Relaxed crystal structures

Sm2Ru2O7 (Fd-3m), relaxed in r2SCAN:
{"group": "Fd-3m", "origin": 2, "cell": {"a": 10.292}, "sites": [["Sm", "16d", 0.5, 0.5, 0.5], ["Ru", "16c", 0, 0, 0], ["O", "48f", 0.3327, 0.125, 0.125], ["O", "8b", 0.375, 0.375, 0.375]]}

Sm2Tc2O7 (Fd-3m), relaxed in r2SCAN:
{"group": "Fd-3m", "origin": 2, "cell": {"a": 10.362}, "sites": [["Sm", "16d", 0.5, 0.5, 0.5], ["Tc", "16c", 0, 0, 0], ["O", "48f", 0.3324, 0.125, 0.125], ["O", "8b", 0.375, 0.375, 0.375]]}

Sm2Tc2O6N (I41md), relaxed in r2SCAN:
{"group": "I4_1md", "cell": {"a": 7.354, "c": 10.3}, "sites": [["Sm", "8b", 0, 0.2376, 0.625], ["Tc", "8b", 0, 0.2383, 0.1204], ["N", "4a", 0, 0, 0.1552], ["O", "4a", 0, 0, 0.7818], ["O", "4a", 0, 0, 0.4844], ["O", "16c", 0.2104, 0.2111, -0.0089]]}

Sm2MnFeO6 (P21/c), relaxed in r2SCAN:
{"group": "P2_1/n", "cell": {"a": 5.362, "b": 5.735, "c": 7.564, "beta": 90.39}, "sites": [["Mn", "2c", 0, 0.5, 0], ["Fe", "2b", 0.5, 0, 0], ["Sm", "4e", 0.9827, 0.0701, 0.2502], ["O", "4e", 0.0954, 0.4733, 0.2429], ["O", "4e", 0.7028, 0.3082, 0.0478], ["O", "4e", 0.7966, 0.8114, 0.0508]]}

Sm2MnCrO6 (P21/c), relaxed in r2SCAN:
{"group": "P2_1/n", "cell": {"a": 5.388, "b": 5.68, "c": 7.485, "beta": 90.49}, "sites": [["Mn", "2c", 0, 0.5, 0], ["Cr", "2b", 0.5, 0, 0], ["Sm", "4e", 0.984, 0.065, 0.2502], ["O", "4e", 0.0912, 0.4748, 0.2439], ["O", "4e", 0.6956, 0.296, 0.0468], ["O", "4e", 0.7953, 0.8077, 0.0491]]}

Sm4MnFe3O12 (P21/c), relaxed in HSE06:
{"group": "P2_1/n", "cell": {"a": 5.683, "b": 5.366, "c": 15.241, "beta": 89.55}, "sites": [["Mn", "2b", 0.5, 0, 0], ["Fe", "2c", 0, 0.5, 0], ["Fe", "4e", 0.4999, -0.0024, 0.25], ["Sm", "4e", 0.0659, 0.983, 0.1244], ["Sm", "4e", 0.5678, 0.5156, 0.1245], ["O", "4e", 0.47, 0.0958, 0.1218], ["O", "4e", 0.9709, 0.4005, 0.1257], ["O", "4e", 0.3119, 0.7052, 0.0244], ["O", "4e", 0.8138, 0.7935, 0.0266], ["O", "4e", 0.2992, 0.6986, 0.2245], ["O", "4e", 0.8006, 0.7993, 0.2252]]}

Sm3MnFe2O9 (P1), relaxed in r2SCAN:
{"group": "P1", "cell": {"a": 5.419, "b": 5.508, "c": 12.178, "alpha": 102.29, "beta": 102.8, "gamma": 90.01}, "sites": [["Sm", "1a", 0, 0, 0], ["Sm", "1a", 0.1379, 0.212, 0.333], ["Sm", "1a", 0.3332, 0.2596, 0.6677], ["Sm", "1a", 0.4813, 0.4881, 0.0009], ["Sm", "1a", 0.6629, 0.7098, 0.333], ["Sm", "1a", 0.8054, 0.7604, 0.6665], ["Mn", "1a", 0.4039, 0.8883, 0.8338], ["Mn", "1a", 0.5716, 0.0822, 0.167], ["Fe", "1a", 0.0717, 0.5861, 0.1668], ["Fe", "1a", 0.2336, 0.7358, 0.5002], ["Fe", "1a", 0.7375, 0.236, 0.5006], ["Fe", "1a", 0.9068, 0.3907, 0.8346], ["O", "1a", 0.0127, 0.0169, 0.4643], ["O", "1a", 0.137, 0.7007, 0.8686], ["O", "1a", 0.2115, 0.1955, 0.8667], ["O", "1a", 0.218, 0.8423, 0.6633], ["O", "1a", 0.2424, 0.6331, 0.3317], ["O", "1a", 0.2868, 0.2784, 0.1356], ["O", "1a", 0.3443, 0.7921, 0.1355], ["O", "1a", 0.4538, 0.4521, 0.5325], ["O", "1a", 0.5501, 0.9532, 0.5317], ["O", "1a", 0.5559, 0.1324, 0.3301], ["O", "1a", 0.5796, 0.9984, 0.0082], ["O", "1a", 0.5902, 0.5822, 0.8038], ["O", "1a", 0.6812, 0.0772, 0.8025], ["O", "1a", 0.7902, 0.3749, 0.1999], ["O", "1a", 0.8655, 0.8896, 0.199], ["O", "1a", 0.9045, 0.4728, 0.003], ["O", "1a", 0.9139, 0.3422, 0.666], ["O", "1a", 0.9201, 0.5153, 0.4648]]}

Sm4Fe3PdO12 (P21/c), relaxed in r2SCAN:
{"group": "P2_1/n", "cell": {"a": 5.744, "b": 5.381, "c": 15.313, "beta": 89.46}, "sites": [["Pd", "2b", 0.5, 0, 0], ["Fe", "2c", 0, 0.5, 0], ["Fe", "4e", 0.4995, 0.0009, 0.2517], ["Sm", "4e", 0.0709, 0.9853, 0.1249], ["Sm", "4e", 0.5708, 0.5218, 0.1251], ["O", "4e", 0.4691, 0.1047, 0.1269], ["O", "4e", 0.9693, 0.4009, 0.1259], ["O", "4e", 0.3038, 0.6883, 0.026], ["O", "4e", 0.8225, 0.7942, 0.0261], ["O", "4e", 0.3003, 0.7007, 0.2246], ["O", "4e", 0.8015, 0.803, 0.2243]]}

Sm4Fe3PdO12 (P-1), relaxed in r2SCAN:
{"group": "P-1", "cell": {"a": 15.468, "b": 5.383, "c": 5.683, "alpha": 90.05, "beta": 89.65, "gamma": 89.84}, "sites": [["Pd", "1b", 0, 0, 0.5], ["Pd", "1c", 0, 0.5, 0], ["Fe", "2i", 0.2525, 0.0023, 0.5044], ["Fe", "2i", 0.2537, 0.5005, 0.0037], ["Fe", "1f", 0.5, 0, 0.5], ["Fe", "1e", 0.5, 0.5, 0], ["Sm", "2i", 0.1281, 0.9795, 0.0736], ["Sm", "2i", 0.1283, 0.5192, 0.57], ["Sm", "2i", 0.3766, 0.0164, 0.9378], ["Sm", "2i", 0.3763, 0.4851, 0.4384], ["O", "2i", 0.1334, 0.1064, 0.4701], ["O", "2i", 0.1267, 0.395, 0.9702], ["O", "2i", 0.3764, 0.9046, 0.5317], ["O", "2i", 0.3763, 0.5975, 0.0322], ["O", "2i", 0.0314, 0.6821, 0.2995], ["O", "2i", 0.0309, 0.8059, 0.811], ["O", "2i", 0.228, 0.6981, 0.3043], ["O", "2i", 0.2276, 0.8003, 0.8062], ["O", "2i", 0.278, 0.3021, 0.7069], ["O", "2i", 0.2787, 0.202, 0.2023], ["O", "2i", 0.5247, 0.699, 0.2991], ["O", "2i", 0.5246, 0.7998, 0.7997]]}

Sm4Fe3PdO12 (P-1), relaxed in r2SCAN:
{"group": "P-1", "cell": {"a": 5.738, "b": 5.38, "c": 7.667, "alpha": 89.9, "beta": 89.51, "gamma": 91.1}, "sites": [["Pd", "1d", 0.5, 0, 0], ["Fe", "1c", 0, 0.5, 0], ["Fe", "1f", 0.5, 0, 0.5], ["Fe", "1g", 0, 0.5, 0.5], ["Sm", "2i", 0.0701, 0.9874, 0.2502], ["Sm", "2i", 0.5713, 0.5233, 0.2502], ["O", "2i", 0.4698, 0.1052, 0.2544], ["O", "2i", 0.9691, 0.4016, 0.2519], ["O", "2i", 0.3046, 0.6886, 0.0525], ["O", "2i", 0.8219, 0.7935, 0.0514], ["O", "2i", 0.3014, 0.6995, 0.4485], ["O", "2i", 0.8006, 0.8021, 0.4488]]}
